Relaxed point defects in In5As3P2 (Cmc21)

Each is one defect in a periodic cell, named by the atoms that it adds and removes. Nearby atoms may have rearranged, and its site needn't be the most stable one. Unless it was free, the lattice is the bulk crystal's, which may come from another functional.

One interstitial P atom (As18In30P13, charge +1), relaxed in r2SCAN:
61
Lattice="0 7.364 -6.9857 -10.6295 3.682 0 0 7.364 13.9714" pbc="T T T"
As -4.207 9.9 -4.378
P -2.119 6.227 -4.337
P -8.531 9.827 -4.257
In -6.357 8.556 -3.735
In -0.069 4.916 -3.567
In -2.122 8.611 -3.396
In -8.489 12.196 -3.273
As -5.944 8.134 -1.154
P -8.514 4.844 -0.853
As -0.167 4.763 -0.912
As -4.117 4.834 -0.846
P -2.106 8.666 -0.833
In -8.317 8.957 -0.654
P -8.532 12.415 -0.618
In -0.009 2.282 0.027
In -4.1 2.367 -0.017
In -4.284 9.85 -0.019
In -6.362 5.835 0.07
In -2.124 6.302 0.097
In -0.08 9.924 0.056
P -7.629 10.873 0.731
P -2.142 6.23 2.645
As -4.257 9.867 2.604
P -8.563 10.121 2.601
As -10.584 6.138 2.677
As -6.451 6.2 2.691
As -0.055 9.92 2.688
As -6.384 13.618 2.654
In -0.028 5.006 3.346
In -6.485 8.765 3.423
In -4.194 12.362 3.434
In -4.227 5.021 3.504
In -0.026 12.401 3.526
In -2.151 8.61 3.58
In -8.525 12.447 3.66
As -10.618 8.679 6.029
As -4.306 4.982 6.134
P -2.142 8.607 6.138
As -6.414 8.783 6.067
As -4.243 12.315 6.074
P -8.567 12.327 6.182
As -0.009 12.295 6.171
As -6.368 16 6.175
In -6.432 13.48 6.925
In -2.132 6.209 7.01
In -6.409 6.362 6.989
In -0.051 9.803 6.979
In -4.197 9.863 6.98
In -8.547 9.938 7.07
In -2.148 13.52 7.068
In -8.516 17.213 7.11
As -6.378 13.421 9.546
P -2.105 6.197 9.583
As -0.011 9.797 9.615
P -8.547 9.864 9.632
As -4.242 9.866 9.622
In -2.142 8.56 10.523
In -6.434 8.713 10.518
In -8.504 12.236 10.539
In -4.171 12.34 10.491
P -2.076 8.491 13.093

One interstitial P atom (As18In30P13, charge +3), loosely relaxed in r2SCAN:
61
Lattice="0 7.364 -6.9857 -10.6295 3.682 0 0 7.364 13.9714" pbc="T T T"
P -2.077 6.146 -4.385
P -8.52 9.833 -4.381
As -4.228 9.801 -4.388
In -2.106 8.539 -3.505
In -10.605 8.639 -3.543
In -6.43 8.625 -3.548
P -8.538 4.872 -0.899
As -4.256 4.905 -0.912
As -0.059 4.881 -0.898
As -6.389 8.583 -0.897
P -2.082 8.55 -0.935
P -8.544 12.246 -0.906
In -0.004 2.388 -0.082
In -6.454 6.084 -0.102
In -8.567 9.823 -0.091
In -4.16 9.756 -0.143
In -0.01 9.768 -0.131
In -4.171 2.436 -0.034
In -2.157 6.182 -0.01
P -6.439 11.03 1.905
As -6.35 6.042 2.544
As -0.134 9.901 2.528
As -10.585 6.126 2.563
P -2.096 6.189 2.568
As -4.318 9.889 2.557
P -8.354 9.973 2.565
As -6.416 13.34 2.611
In -8.486 4.839 3.512
In -4.147 4.9 3.461
In -0.095 4.883 3.483
In -10.617 16.036 3.5
In -6.418 8.406 3.57
In -2.07 8.501 3.612
In -4.002 12.382 3.562
In -8.755 12.355 3.653
As -4.23 4.914 6.101
As -0.001 4.931 6.095
P -2.097 8.579 6.136
As -4.263 12.289 6.149
As -0.009 12.282 6.119
As -6.388 15.973 6.139
As -6.386 8.619 6.16
P -8.559 12.27 6.165
In -6.454 6.094 6.882
In -4.172 9.797 6.948
In -2.135 6.191 7.019
In -0.022 9.812 7.003
In -8.526 9.875 7.026
In -6.462 13.489 6.958
In -2.119 13.556 7.036
In -8.526 17.238 7.03
P -2.034 6.227 9.574
P -8.529 9.828 9.583
As -4.212 9.804 9.579
As -10.613 13.502 9.623
As -6.378 13.497 9.589
In -4.175 12.322 10.427
In -6.419 8.803 10.537
In -8.484 12.231 10.514
In -2.094 8.583 10.554
P -2.114 8.56 13.1

One interstitial P atom (As18In30P13, charge -1), loosely relaxed in r2SCAN:
61
Lattice="0 7.364 -6.9857 -10.6295 3.682 0 0 7.364 13.9714" pbc="T T T"
P -2.123 6.218 -4.353
As -4.392 9.716 -4.368
P -8.556 9.875 -4.357
In -0.009 4.969 -3.551
In -6.533 8.573 -3.491
In -2.162 8.648 -3.459
As -4.556 4.797 -1.11
As -0.087 4.966 -0.928
P -2.168 8.545 -0.884
P -8.649 4.934 -0.821
As -6.467 8.608 -0.849
P -8.551 12.234 -0.82
In -2.447 6.075 -0.28
In -4.273 2.416 -0.014
In -0.101 2.521 0.042
In -6.539 6.122 -0.002
In -4.232 9.78 -0.041
In -0.049 9.628 0.11
In -8.614 9.861 0.118
P -2.356 5.097 1.999
P -0.964 6.718 2.411
As -6.484 6.131 2.644
As -4.051 9.801 2.615
As -6.308 13.516 2.641
As -0.022 2.589 2.697
P -8.206 9.838 2.651
As -10.472 13.648 2.713
In -4.35 4.865 3.441
In -6.201 8.604 3.485
In -8.414 12.218 3.531
In -4.12 12.291 3.48
In -10.554 16.111 3.499
In -8.611 4.886 3.587
In -1.925 8.639 3.638
In -10.27 8.744 3.703
As -4.251 4.917 6.094
As -6.386 8.571 6.127
P -8.571 12.203 6.101
As -4.271 12.277 6.124
As -0.036 12.304 6.144
As -6.461 15.946 6.106
P -2.099 8.577 6.173
As -10.611 8.491 6.274
In -6.517 13.454 6.912
In -6.451 6.081 6.989
In -2.111 6.169 7.038
In -4.204 9.769 6.959
In 0 9.786 6.966
In -8.506 9.844 7.086
In -2.165 13.582 7.055
In -8.545 17.269 7.051
As -6.473 13.502 9.537
P -2.063 6.193 9.623
As -4.231 9.807 9.579
P -8.467 9.916 9.643
As -10.628 13.512 9.611
In -4.259 12.325 10.281
In -6.413 8.644 10.465
In -2.115 8.578 10.552
In -8.511 12.267 10.592
P -2.155 8.606 13.126

One interstitial P atom (As18In30P13, charge -3), relaxed in r2SCAN:
61
Lattice="0 7.364 -6.9857 -10.6295 3.682 0 0 7.364 13.9714" pbc="T T T"
P -2.126 6.21 -4.432
P -8.571 9.884 -4.365
As -4.295 9.889 -4.358
In -0.049 5.019 -3.493
In -6.476 8.638 -3.55
In -2.211 8.548 -3.412
P -8.595 4.91 -0.904
As -4.262 4.925 -0.919
As -6.441 8.573 -0.931
As -10.586 8.678 -0.851
P -8.606 12.283 -0.902
P -2.237 8.595 -0.849
In -0.074 2.477 -0.083
In -6.482 6.107 -0.064
In -4.206 2.455 -0.009
In -2.131 6.195 0.031
In -0.092 9.719 -0.017
In -4.345 9.847 0.172
In -6.472 13.349 0.16
In -8.402 9.973 0.281
P -6.359 11.01 1.679
As -0.107 2.347 2.572
P -2.201 6.104 2.6
As -6.483 6.252 2.577
As -10.393 13.44 2.612
P -8.942 9.638 2.792
As -3.833 9.583 2.777
As -6.312 13.942 2.764
In -4.327 12.172 3.244
In -6.466 8.866 3.299
In -8.21 12.108 3.366
In -10.612 15.957 3.395
In -8.546 4.924 3.541
In -4.32 5.052 3.464
In -0.304 4.747 3.571
In -1.754 8.406 3.635
As -6.387 8.51 5.993
P -8.492 12.234 6.007
As -4.273 12.263 5.973
As -4.238 4.94 6.092
As -0.003 12.27 6.074
As -6.419 16.044 6.141
As -0.05 4.87 6.194
P -2.032 8.551 6.18
In -4.232 9.769 6.834
In -8.452 9.842 6.937
In -10.564 13.444 6.945
In -6.44 13.474 6.858
In -2.171 13.521 6.953
In -8.562 17.27 7.048
In -2.134 6.171 7.074
As -4.212 9.934 9.511
P -8.6 9.969 9.545
As -6.406 13.526 9.527
P -2.139 6.11 9.631
As -0.06 9.889 9.598
In -4.181 12.373 10.405
In -2.183 8.527 10.471
In -6.452 8.99 10.498
In -8.558 12.323 10.493
P -2.15 8.575 13.056

One interstitial P atom (As18In30P13, charge +2, atomic moments summing to 0.5 μB), loosely relaxed in r2SCAN:
61
Lattice="0 7.364 -6.9857 -10.6295 3.682 0 0 7.364 13.9714" pbc="T T T"
P -2.074 6.162 -4.39
P -8.524 9.833 -4.383
As -4.229 9.802 -4.391
In -10.614 8.638 -3.547
In -6.431 8.623 -3.546
In -2.101 8.55 -3.497
P -8.54 4.872 -0.899
As -4.255 4.905 -0.915
As -0.047 4.885 -0.904
As -6.392 8.581 -0.901
P -2.088 8.552 -0.928
P -8.542 12.244 -0.9
In -0.004 2.393 -0.076
In -6.454 6.085 -0.093
In -8.551 9.829 -0.062
In -4.171 9.758 -0.117
In -0.009 9.769 -0.119
In -4.177 2.43 -0.043
In -2.149 6.176 -0.007
P -6.476 11.042 2.069
As -0.097 9.885 2.539
As -6.362 6.043 2.555
As -10.591 6.14 2.572
P -2.11 6.185 2.57
P -8.419 9.923 2.578
As -4.284 9.852 2.568
As -6.394 13.474 2.626
In -8.496 4.84 3.518
In -4.156 4.904 3.459
In -0.083 4.917 3.467
In -4.051 12.378 3.538
In -10.614 16.034 3.478
In -6.418 8.426 3.553
In -2.089 8.519 3.577
In -8.69 12.361 3.641
As -4.233 4.908 6.099
As 0 4.926 6.089
As -6.382 8.598 6.15
P -2.093 8.569 6.117
As -4.249 12.279 6.136
As -0.002 12.277 6.107
As -6.386 15.968 6.119
P -8.547 12.265 6.159
In -6.45 6.078 6.915
In -4.171 9.784 6.948
In -2.133 6.184 7.016
In -0.019 9.8 6.984
In -8.515 9.865 7.018
In -6.446 13.484 6.954
In -2.116 13.548 7.027
In -8.516 17.231 7.026
P -2.048 6.213 9.578
P -8.533 9.849 9.578
As -4.217 9.816 9.58
As -10.623 13.505 9.612
As -6.377 13.497 9.587
In -4.166 12.325 10.421
In -2.103 8.576 10.542
In -6.433 8.762 10.497
In -8.492 12.239 10.509
P -2.11 8.559 13.095

One interstitial P atom (As18In30P13, charge -2, atomic moments summing to 0.5 μB), loosely relaxed in r2SCAN:
61
Lattice="0 7.364 -6.9857 -10.6295 3.682 0 0 7.364 13.9714" pbc="T T T"
P -2.144 6.181 -4.426
P -8.569 9.88 -4.367
As -4.296 9.862 -4.371
In -0.049 5.019 -3.491
In -6.479 8.639 -3.542
In -2.205 8.53 -3.441
P -8.579 4.915 -0.9
As -4.261 4.919 -0.918
As -6.395 8.581 -0.912
P -2.17 8.564 -0.88
P -8.563 12.28 -0.883
As -10.549 8.678 -0.847
In -0.054 2.48 -0.077
In -4.209 2.446 -0.025
In -6.467 6.107 -0.049
In -2.115 6.166 0.01
In -0.057 9.725 -0.018
In -4.246 9.829 0.075
In -8.344 9.973 0.274
P -6.288 11.069 1.787
As -0.089 2.34 2.578
P -2.204 6.075 2.579
As -6.471 6.248 2.593
As -10.464 13.44 2.622
As -3.897 9.638 2.706
As -6.355 13.889 2.72
P -8.894 9.652 2.777
In -4.297 12.231 3.301
In -4.319 5.013 3.449
In -6.467 8.841 3.36
In -8.286 12.117 3.432
In -0.014 12.279 3.41
In -0.278 4.752 3.542
In -8.531 4.909 3.548
In -1.836 8.371 3.597
As -6.384 8.558 6.023
P -8.507 12.245 6.041
As -4.275 12.275 5.999
As -4.232 4.939 6.082
P -2.057 8.556 6.146
As -0.007 12.281 6.078
As -6.424 16.03 6.12
As -0.049 4.869 6.172
In -4.218 9.785 6.865
In -8.483 9.852 6.949
In -10.594 13.458 6.939
In -6.448 13.483 6.882
In -2.165 13.535 6.963
In -8.554 17.271 7.043
In -6.443 6.046 7.073
In -2.131 6.177 7.06
As -4.255 9.887 9.531
P -8.647 9.977 9.543
As -6.419 13.524 9.545
P -2.145 6.135 9.616
As -0.078 9.894 9.593
In -4.206 12.341 10.407
In -2.186 8.541 10.489
In -6.53 8.958 10.479
In -8.578 12.332 10.498
P -2.137 8.583 13.065

One interstitial As atom (As19In30P12, charge +1), relaxed in r2SCAN:
61
Lattice="0 7.364 -6.9857 -10.6295 3.682 0 0 7.364 13.9714" pbc="T T T"
As -4.49 9.568 -4.367
P -8.535 9.861 -4.381
P -2.084 6.201 -4.296
In -10.596 8.605 -3.633
In -2.201 8.647 -3.517
In -6.631 8.448 -3.446
In -8.641 12.209 -3.38
As -10.441 8.558 -0.999
P -2.074 8.836 -0.972
P -8.541 4.907 -0.843
As -6.38 8.601 -0.837
P -8.547 12.274 -0.823
As -4.162 5.011 -0.575
In -1.732 6.466 -0.366
In -4.264 2.359 -0.02
In -0.039 2.431 -0.023
In -4.22 9.828 -0.013
In -10.579 13.564 0.036
In -6.502 6.148 0.075
In -8.449 9.905 0.109
As -2.702 4.721 1.706
P -1.412 6.559 2.24
As -0.051 2.51 2.609
As -4.206 9.841 2.619
As -6.349 13.51 2.619
As -6.585 6.194 2.695
P -8.345 9.896 2.661
As -10.589 13.556 2.674
In -4.63 4.701 3.485
In -10.402 8.671 3.47
In -4.166 12.324 3.493
In -0.006 12.344 3.508
In -2.11 8.624 3.572
In -6.332 8.666 3.576
In -8.461 12.278 3.571
As -4.253 4.941 6.078
P -2.118 8.598 6.133
As -10.605 8.668 6.102
P -8.513 12.29 6.141
As -4.25 12.298 6.137
As -6.447 15.942 6.1
As -6.367 8.634 6.201
As -0.03 12.304 6.157
In -6.438 6.122 6.97
In -2.123 6.211 7.015
In -4.174 9.834 7.038
In -0.001 9.784 6.951
In -6.432 13.471 7.024
In -8.521 17.249 7.033
In -8.503 9.918 7.067
In -2.155 13.559 7.09
P -2.099 6.161 9.594
P -8.546 9.827 9.628
As -0.006 9.778 9.598
As -4.23 9.837 9.698
As -6.392 13.366 9.684
In -6.453 8.622 10.449
In -2.12 8.521 10.555
In -8.539 12.175 10.568
In -4.116 12.313 10.574
P -2.127 8.576 13.132

One interstitial As atom (As19In30P12, charge +3), loosely relaxed in r2SCAN:
61
Lattice="0 7.364 -6.9857 -10.6295 3.682 0 0 7.364 13.9714" pbc="T T T"
P -2.09 6.143 -4.386
P -8.522 9.828 -4.368
As -4.228 9.8 -4.367
In -10.618 8.626 -3.568
In -2.099 8.531 -3.511
In -6.433 8.624 -3.529
P -8.538 4.871 -0.892
As -4.273 4.909 -0.902
As -0.093 4.852 -0.922
P -2.035 8.523 -0.939
As -6.388 8.6 -0.862
P -8.526 12.245 -0.888
In -4.093 9.72 -0.15
In -0.007 2.37 -0.075
In -6.465 6.091 -0.075
In -8.633 9.8 -0.099
In -10.618 13.462 -0.111
In -4.186 2.439 -0.019
In -2.168 6.162 0.008
As -6.381 11.026 1.677
As -0.081 9.892 2.547
As -6.349 6.049 2.57
As -10.583 6.112 2.567
P -2.092 6.162 2.585
P -8.413 9.931 2.562
As -4.265 9.858 2.569
As -6.399 13.418 2.6
In -8.483 4.836 3.523
In -4.157 4.897 3.491
In -0.065 4.876 3.462
In -6.424 8.444 3.537
In -10.621 16.034 3.513
In -1.999 8.474 3.607
In -8.675 12.328 3.637
In -4.034 12.378 3.557
As -4.246 4.908 6.141
As -0.008 4.931 6.081
P -2.112 8.577 6.129
As -6.398 8.684 6.128
As -4.276 12.302 6.148
As -0.021 12.288 6.132
As -6.395 15.973 6.136
P -8.568 12.281 6.162
In -6.463 6.196 6.861
In -2.135 6.192 7.03
In -4.173 9.818 6.951
In -0.035 9.81 6.993
In -8.552 9.894 7.038
In -6.476 13.494 6.972
In -2.137 13.56 7.035
In -8.528 17.236 7.04
P -2.042 6.215 9.587
P -8.537 9.833 9.591
As -4.211 9.81 9.58
As -10.621 13.488 9.617
As -6.381 13.5 9.605
In -4.178 12.319 10.437
In -6.42 8.803 10.526
In -8.489 12.231 10.519
In -2.103 8.575 10.56
P -2.127 8.566 13.108

One interstitial As atom (As19In30P12, charge -1), loosely relaxed in r2SCAN:
61
Lattice="0 7.364 -6.9857 -10.6295 3.682 0 0 7.364 13.9714" pbc="T T T"
P -2.058 6.218 -4.361
P -8.547 9.8 -4.42
As -4.278 9.803 -4.405
In -0.004 4.942 -3.538
In -6.461 8.635 -3.519
In -2.162 8.571 -3.414
P -8.839 12.124 -1.103
P -8.58 4.862 -0.87
As -4.308 4.919 -0.867
As -0.105 4.88 -0.907
As -6.466 8.61 -0.872
P -2.24 8.586 -0.852
In -4.221 2.405 -0.06
In -0.097 2.38 -0.104
In -6.509 6.115 -0.018
In -2.191 6.194 0.048
In -8.618 9.836 0.035
In -0.115 9.759 -0.037
In -4.306 9.859 0.024
As -6.593 12.224 1.988
As -0.107 2.44 2.531
As -6.434 6.147 2.615
P -2.133 6.165 2.609
P -8.683 9.721 2.599
As -0.079 9.779 2.62
As -4.269 9.901 2.677
In -8.616 4.842 3.362
In -4.207 4.929 3.404
In -6.498 8.681 3.426
In -0.095 4.878 3.476
In -8.643 12.144 3.516
In -10.424 15.937 3.462
In -2.217 8.533 3.576
In -3.905 12.394 3.657
As -4.342 4.931 6.018
As -0.094 4.895 6.122
As -6.475 8.545 6.076
P -8.563 12.225 6.093
As -0.034 12.23 6.107
As -6.418 15.927 6.127
P -2.134 8.517 6.158
As -4.27 12.159 6.22
In -6.755 5.983 6.646
In -0.028 9.734 6.971
In -8.566 9.83 7.015
In -6.466 13.427 6.951
In -2.164 13.506 7.05
In -8.553 17.184 7.004
In -2.252 6.142 7.091
In -4.254 9.611 7.076
As -5.138 6.817 9.234
P -1.815 6.119 9.621
P -8.394 9.823 9.593
As -10.585 13.486 9.611
As -6.382 13.509 9.606
As -4.115 9.968 9.677
In -2.078 8.508 10.489
In -6.3 8.704 10.504
In -8.472 12.201 10.534
In -4.136 12.425 10.472
P -2.167 8.503 13.06

One interstitial As atom (As19In30P12, charge -3), relaxed in r2SCAN:
61
Lattice="0 7.364 -6.9857 -10.6295 3.682 0 0 7.364 13.9714" pbc="T T T"
P -2.127 6.209 -4.436
P -8.567 9.878 -4.364
As -4.3 9.889 -4.356
In -0.05 5.02 -3.506
In -6.475 8.632 -3.536
In -2.214 8.547 -3.426
P -8.592 4.911 -0.91
As -4.269 4.927 -0.924
As -6.438 8.59 -0.914
P -2.21 8.579 -0.863
As -10.607 8.662 -0.864
P -8.596 12.281 -0.898
In -0.072 2.464 -0.086
In -6.484 6.119 -0.067
In -4.208 2.459 -0.007
In -2.14 6.185 0.035
In -0.078 9.721 -0.019
In -4.287 9.82 0.165
In -8.464 9.948 0.271
As -6.354 11.011 1.685
As -0.106 2.337 2.566
P -2.209 6.097 2.597
As -6.487 6.232 2.578
As -10.39 13.446 2.61
P -8.96 9.634 2.8
As -3.823 9.566 2.788
As -6.302 13.952 2.777
In -6.484 8.824 3.318
In -4.293 12.177 3.269
In -8.226 12.122 3.394
In -10.608 15.96 3.397
In -8.552 4.915 3.548
In -4.32 5.05 3.477
In -0.315 4.733 3.564
In -1.739 8.397 3.628
As -6.387 8.534 6.001
P -8.494 12.244 6.018
As -4.269 12.269 5.982
As -4.247 4.937 6.104
As 0 12.274 6.074
As -6.417 16.053 6.129
As -0.054 4.868 6.188
P -2.023 8.545 6.174
In -4.213 9.772 6.826
In -8.468 9.85 6.936
In -10.569 13.451 6.95
In -6.438 13.488 6.853
In -2.166 13.526 6.951
In -8.556 17.272 7.048
In -6.474 6.044 7.138
In -2.138 6.165 7.07
As -4.208 9.94 9.501
P -8.606 9.979 9.54
As -6.406 13.528 9.523
P -2.129 6.114 9.628
As -0.066 9.891 9.599
In -4.183 12.374 10.4
In -2.191 8.529 10.471
In -6.453 9.004 10.48
In -8.561 12.33 10.487
P -2.155 8.576 13.054

One interstitial As atom (As19In30P12, charge +2, atomic moments summing to 0.5 μB), loosely relaxed in r2SCAN:
61
Lattice="0 7.364 -6.9857 -10.6295 3.682 0 0 7.364 13.9714" pbc="T T T"
P -2.081 6.162 -4.394
P -8.525 9.833 -4.379
As -4.233 9.808 -4.383
In -10.62 8.641 -3.555
In -2.107 8.545 -3.5
In -6.433 8.623 -3.543
P -8.541 4.871 -0.9
As -4.261 4.905 -0.911
As -0.062 4.877 -0.912
P -2.078 8.542 -0.93
As -6.397 8.58 -0.895
P -8.542 12.246 -0.899
In -0.006 2.387 -0.078
In -6.458 6.083 -0.084
In -4.155 9.743 -0.119
In -8.579 9.819 -0.062
In -0.007 9.768 -0.109
In -4.179 2.431 -0.035
In -2.157 6.171 0
As -6.44 11.046 1.932
As -0.064 9.878 2.549
As -10.6 6.121 2.568
As -6.368 6.055 2.564
P -2.114 6.171 2.575
As -4.219 9.815 2.586
P -8.494 9.882 2.6
As -6.383 13.54 2.644
In -8.499 4.842 3.52
In -4.168 4.911 3.469
In -0.099 4.889 3.464
In -6.427 8.452 3.541
In -4.059 12.369 3.539
In -10.613 16.03 3.484
In -2.03 8.492 3.588
In -8.651 12.341 3.636
As -4.238 4.908 6.11
As -0.005 4.92 6.087
As -6.383 8.625 6.138
P -2.09 8.563 6.124
As -4.251 12.28 6.137
As -0.002 12.277 6.112
As -6.386 15.972 6.119
P -8.544 12.266 6.159
In -6.455 6.12 6.905
In -4.165 9.788 6.948
In -2.132 6.177 7.024
In -0.016 9.797 6.984
In -8.525 9.869 7.018
In -6.447 13.486 6.953
In -2.118 13.549 7.023
In -8.516 17.231 7.029
P -2.049 6.206 9.585
As -4.209 9.827 9.579
P -8.543 9.861 9.579
As -10.627 13.507 9.611
As -6.376 13.5 9.587
In -4.167 12.329 10.425
In -2.105 8.57 10.544
In -6.431 8.807 10.499
In -8.494 12.25 10.508
P -2.115 8.559 13.095

One interstitial As atom (As19In30P12, charge -2, atomic moments summing to 0.6 μB), relaxed in r2SCAN:
61
Lattice="0 7.364 -6.9857 -10.6295 3.682 0 0 7.364 13.9714" pbc="T T T"
P -2.144 6.182 -4.431
P -8.564 9.877 -4.365
As -4.297 9.863 -4.367
In -0.049 5.023 -3.504
In -2.204 8.53 -3.454
In -6.476 8.634 -3.535
P -8.577 4.916 -0.904
As -4.266 4.92 -0.921
As -6.398 8.592 -0.905
P -2.149 8.556 -0.894
As -10.575 8.664 -0.861
P -8.555 12.277 -0.877
In -0.053 2.468 -0.08
In -6.469 6.115 -0.055
In -4.211 2.45 -0.021
In -2.127 6.165 0.013
In -0.046 9.727 -0.021
In -4.207 9.807 0.067
In -8.407 9.943 0.257
As -6.28 11.06 1.786
As -0.088 2.337 2.571
P -2.215 6.072 2.576
As -6.477 6.228 2.59
As -10.46 13.447 2.619
As -3.876 9.621 2.711
As -6.347 13.9 2.737
P -8.909 9.648 2.782
In -4.263 12.233 3.32
In -6.476 8.799 3.375
In -0.009 12.283 3.413
In -0.291 4.747 3.534
In -4.32 5.012 3.461
In -8.304 12.129 3.456
In -8.54 4.905 3.555
In -1.816 8.363 3.597
As -6.384 8.577 6.03
As -4.272 12.277 6.006
As -4.238 4.936 6.093
P -2.049 8.552 6.144
P -8.51 12.252 6.052
As -0.003 12.283 6.08
As -6.421 16.038 6.113
As -0.054 4.867 6.165
In -4.203 9.787 6.862
In -8.497 9.856 6.949
In -10.596 13.463 6.945
In -6.447 13.493 6.876
In -2.16 13.538 6.96
In -8.547 17.272 7.045
In -6.446 6.087 7.073
In -2.133 6.172 7.058
As -4.254 9.893 9.527
P -8.652 9.986 9.539
As -6.416 13.524 9.54
P -2.134 6.142 9.616
As -0.08 9.897 9.597
In -4.204 12.344 10.404
In -2.191 8.546 10.49
In -6.533 8.97 10.468
In -8.577 12.338 10.494
P -2.142 8.584 13.065

One interstitial In atom (As18In31P12, charge +3), loosely relaxed in r2SCAN:
61
Lattice="0 7.364 -6.9857 -10.6295 3.682 0 0 7.364 13.9714" pbc="T T T"
P -2.12 6.152 -4.382
P -8.538 9.843 -4.366
As -4.254 9.805 -4.369
In -0.011 4.941 -3.617
In -2.119 8.533 -3.518
In -6.453 8.65 -3.508
As -0.166 4.802 -0.959
P -8.538 4.897 -0.88
As -4.312 4.937 -0.881
P -1.97 8.499 -0.942
As -6.386 8.674 -0.82
P -8.509 12.245 -0.847
In -3.982 9.712 -0.138
In -8.775 9.765 -0.074
In -0.019 2.336 -0.029
In -4.224 2.442 -0.031
In -6.488 6.128 -0.011
In -2.199 6.153 0.047
In -10.6 13.498 -0.034
In -6.388 11.021 1.235
As -10.609 6.131 2.612
As -6.387 6.096 2.628
P -2.114 6.155 2.606
P -8.507 9.894 2.59
As -4.273 9.864 2.595
As -0.053 9.88 2.606
As -6.407 13.45 2.592
In -8.505 4.843 3.547
In -4.186 4.911 3.463
In -0.045 4.92 3.451
In -6.457 8.532 3.506
In -0.02 12.361 3.512
In -2.06 8.502 3.558
In -8.618 12.292 3.621
In -4.109 12.375 3.561
As -4.283 4.914 6.13
As -0.033 4.938 6.087
P -2.14 8.579 6.104
As -6.414 8.793 6.105
As -0.038 12.313 6.136
As -6.413 15.963 6.098
P -8.576 12.303 6.156
As -4.294 12.319 6.157
In -6.467 6.342 6.834
In -2.156 6.2 7.048
In -4.156 9.847 6.988
In -0.055 9.815 6.957
In -6.489 13.507 7.006
In -2.163 13.575 7.035
In -8.523 17.243 7.03
In -8.604 9.931 7.056
P -2.09 6.207 9.607
As -4.243 9.822 9.609
As -0.015 9.8 9.593
P -8.565 9.852 9.605
As -6.399 13.517 9.64
In -6.459 8.736 10.464
In -8.513 12.243 10.528
In -4.199 12.325 10.455
In -2.125 8.575 10.557
P -2.147 8.584 13.11

One interstitial In atom (As18In31P12, charge +1), loosely relaxed in r2SCAN:
61
Lattice="0 7.364 -6.9857 -10.6295 3.682 0 0 7.364 13.9714" pbc="T T T"
P -2.068 6.15 -4.363
P -8.526 9.825 -4.385
As -4.232 9.786 -4.394
In -2.112 8.538 -3.472
In -10.604 8.633 -3.522
In -6.435 8.632 -3.527
P -8.551 4.878 -0.904
As -4.237 4.907 -0.917
As -0.011 4.917 -0.883
As -6.39 8.587 -0.887
P -2.107 8.554 -0.909
P -8.546 12.236 -0.889
In -6.45 6.076 -0.113
In -4.183 9.767 -0.061
In -0.022 9.78 -0.117
In -4.183 2.429 -0.046
In -10.626 6.105 -0.047
In -2.136 6.18 0.018
In -8.52 9.848 0.021
As -6.374 5.963 2.53
As -0.16 9.913 2.527
As -10.621 6.13 2.6
P -2.105 6.169 2.587
As -4.29 9.827 2.595
P -8.53 9.853 2.601
As -6.396 13.474 2.633
In -6.472 8.397 3.342
In -10.628 8.639 3.402
In -8.733 12.332 3.423
In -4.006 12.401 3.393
In -8.528 4.826 3.531
In -4.137 4.893 3.451
In -2.187 8.541 3.513
In -10.602 16.054 3.46
In -6.366 11.058 4.705
As -0.021 4.91 6.047
As -4.246 4.896 6.088
As -6.397 8.532 6.098
P -2.101 8.569 6.073
P -8.581 12.274 6.084
As -4.182 12.329 6.122
As -10.621 15.972 6.094
As -6.384 15.992 6.078
In -6.449 6.035 6.981
In -2.129 6.183 6.964
In -8.565 9.838 7.031
In -4.155 9.767 6.974
In -0.047 9.804 6.966
In -6.463 13.541 6.983
In -8.503 17.236 7.021
In -2.053 13.598 7.06
P -2.003 6.263 9.529
P -8.507 9.848 9.587
As -4.243 9.822 9.599
As -10.617 13.512 9.604
As -6.381 13.503 9.61
In -6.432 8.618 10.425
In -4.166 12.316 10.42
In -2.107 8.609 10.532
In -8.499 12.226 10.508
P -2.095 8.591 13.086

One interstitial In atom (As18In31P12, charge +2, atomic moments summing to 0.6 μB), loosely relaxed in r2SCAN:
61
Lattice="0 7.364 -6.9857 -10.6295 3.682 0 0 7.364 13.9714" pbc="T T T"
P -2.08 6.15 -4.378
P -8.53 9.831 -4.385
As -4.239 9.793 -4.391
In -2.124 8.54 -3.47
In -10.604 8.634 -3.532
In -6.44 8.641 -3.529
P -8.557 4.882 -0.9
As -4.24 4.907 -0.913
As -0.017 4.919 -0.886
As -6.401 8.586 -0.888
P -2.13 8.559 -0.9
P -8.554 12.242 -0.894
In -6.453 6.078 -0.119
In -4.21 9.776 -0.062
In -0.034 9.77 -0.123
In -4.187 2.434 -0.038
In -0.001 2.425 -0.043
In -2.143 6.181 0.019
In -8.518 9.85 0.018
As -6.372 5.962 2.528
As -0.165 9.907 2.525
As -0.002 2.453 2.601
P -2.103 6.172 2.587
As -4.303 9.84 2.61
P -8.522 9.854 2.605
As -6.39 13.467 2.63
In -6.481 8.387 3.331
In -4.132 4.898 3.449
In -0.002 4.956 3.409
In -8.736 12.327 3.407
In -3.99 12.41 3.357
In -8.536 4.835 3.523
In -2.192 8.535 3.519
In -10.593 16.044 3.458
In -6.352 11.061 4.721
As -4.245 4.91 6.088
As -0.017 4.902 6.05
As -6.384 8.578 6.09
P -2.077 8.561 6.071
P -8.523 12.246 6.072
As -4.226 12.294 6.088
As -10.623 15.958 6.088
As -6.39 15.999 6.086
In -6.458 6.02 6.963
In -2.121 6.178 6.964
In -4.121 9.751 6.997
In -0.029 9.797 6.958
In -6.457 13.566 7.015
In -2.047 13.602 7.049
In -8.511 17.244 7.028
In -8.577 9.824 7.058
P -1.986 6.267 9.527
P -8.498 9.843 9.601
As -4.242 9.82 9.608
As -10.599 13.509 9.591
As -6.379 13.505 9.626
In -6.426 8.615 10.442
In -4.168 12.316 10.429
In -2.096 8.614 10.525
In -8.493 12.224 10.516
P -2.104 8.588 13.081
